Relaxed structures from a DFT study of CCHCHC adsorbed on Al/Ir-terminated IrAl(110)

They can include metastable forms and reference structures, such as a clean host or a free molecule. Learned potentials proposed many of the starting structures, and made any amorphous part.

A slab (Al32C4H2Ir32), relaxed in rev-vdW-DF2 with the first 32 atoms held:
70
Lattice="10.4141 0 0 -3.4714 9.8185 0 0 0 22.5" pbc="T T F"
Ir 0.868 1.227 6
Al 3.471 1.227 6
Ir 6.075 1.227 6
Al 8.678 1.227 6
Al 0 3.682 6
Ir 2.603 3.682 6
Al 5.207 3.682 6
Ir 7.81 3.682 6
Ir -0.868 6.136 6
Al 1.736 6.136 6
Ir 4.339 6.136 6
Al 6.943 6.136 6
Al -1.736 8.591 6
Ir 0.868 8.591 6
Al 3.471 8.591 6
Ir 6.075 8.591 6
Al 0 0 8.126
Ir 2.603 0 8.126
Al 5.207 0 8.126
Ir 7.81 0 8.126
Ir -0.868 2.455 8.126
Al 1.736 2.455 8.126
Ir 4.339 2.455 8.126
Al 6.943 2.455 8.126
Al -1.736 4.909 8.126
Ir 0.868 4.909 8.126
Al 3.471 4.909 8.126
Ir 6.075 4.909 8.126
Ir -2.603 7.364 8.126
Al 0 7.364 8.126
Ir 2.603 7.364 8.126
Al 5.207 7.364 8.126
Ir 0.89 1.212 10.206
Ir 6.038 1.233 10.221
Ir 2.635 3.671 10.221
Al 5.205 3.66 10.236
Ir 7.812 3.681 10.195
Al 6.963 6.146 10.236
Ir -0.886 6.169 10.221
Ir 0.848 8.605 10.209
Ir 6.096 8.565 10.221
Al 3.47 1.226 10.303
Al 8.689 1.222 10.253
Al 0.009 3.674 10.253
Al 1.725 6.146 10.254
Ir 4.367 6.116 10.253
Al -1.735 8.593 10.303
Al 3.459 8.598 10.254
Ir 7.835 0.002 12.252
Ir -0.786 2.397 12.27
Ir 6.261 4.778 12.314
Ir 0.874 4.886 12.252
Ir 2.561 7.394 12.258
Ir -0.86 9.813 12.323
Ir 4.491 2.571 12.408
Ir 7.751 7.182 12.408
Al 5.229 0.041 12.531
Al 7.093 2.373 12.536
Al 1.808 2.47 12.522
Al -1.609 4.794 12.536
Al 3.346 5.004 12.516
Al -0.032 7.33 12.531
Al 5.076 7.451 12.517
Al 6.953 9.746 12.521
C 4.88 4.131 13.699
C 6.41 6.294 13.7
C 4.759 4.955 14.816
C 5.594 6.133 14.817
H 4.072 4.745 15.644
H 5.566 6.849 15.646

A slab (Al32C4H2Ir32), relaxed in rev-vdW-DF2 with the first 32 atoms held:
70
Lattice="10.4141 0 0 -3.4714 9.8185 0 0 0 22.5" pbc="T T F"
Ir 0.868 1.227 6
Al 3.471 1.227 6
Ir 6.075 1.227 6
Al 8.678 1.227 6
Al 0 3.682 6
Ir 2.603 3.682 6
Al 5.207 3.682 6
Ir 7.81 3.682 6
Ir -0.868 6.136 6
Al 1.736 6.136 6
Ir 4.339 6.136 6
Al 6.943 6.136 6
Al -1.736 8.591 6
Ir 0.868 8.591 6
Al 3.471 8.591 6
Ir 6.075 8.591 6
Al 0 0 8.126
Ir 2.603 0 8.126
Al 5.207 0 8.126
Ir 7.81 0 8.126
Ir -0.868 2.455 8.126
Al 1.736 2.455 8.126
Ir 4.339 2.455 8.126
Al 6.943 2.455 8.126
Al -1.736 4.909 8.126
Ir 0.868 4.909 8.126
Al 3.471 4.909 8.126
Ir 6.075 4.909 8.126
Ir -2.603 7.364 8.126
Al 0 7.364 8.126
Ir 2.603 7.364 8.126
Al 5.207 7.364 8.126
Ir 0.858 1.218 10.222
Ir 6.082 1.218 10.196
Al 8.669 1.199 10.235
Ir 2.608 3.701 10.216
Al 5.228 3.685 10.244
Ir 7.858 3.663 10.247
Ir -0.852 6.116 10.237
Ir 4.34 6.137 10.2
Ir 0.861 8.596 10.211
Ir 6.076 8.582 10.203
Al 3.478 1.231 10.27
Al 0.015 3.683 10.251
Al 1.74 6.15 10.261
Al 6.943 6.122 10.268
Al -1.744 8.585 10.259
Al 3.47 8.581 10.266
Ir -0.78 2.417 12.313
Ir 4.413 2.462 12.261
Ir 0.938 4.822 12.322
Ir 6.065 4.883 12.274
Ir -2.592 7.352 12.266
Ir 2.61 7.354 12.277
Ir -0.826 9.766 12.274
Ir 4.36 9.803 12.257
Al 1.912 2.424 12.452
Al 6.986 2.456 12.482
Al 0.024 7.337 12.473
Al 5.21 7.333 12.522
Al 1.761 9.813 12.523
Al 3.51 4.91 12.552
Al 8.554 4.97 12.664
Al 6.924 9.682 12.65
C 0.464 1.449 13.722
C -0.487 3.971 13.677
C 0.832 2.277 14.791
C 0.329 3.608 14.769
H 1.517 1.942 15.577
H 0.574 4.325 15.559
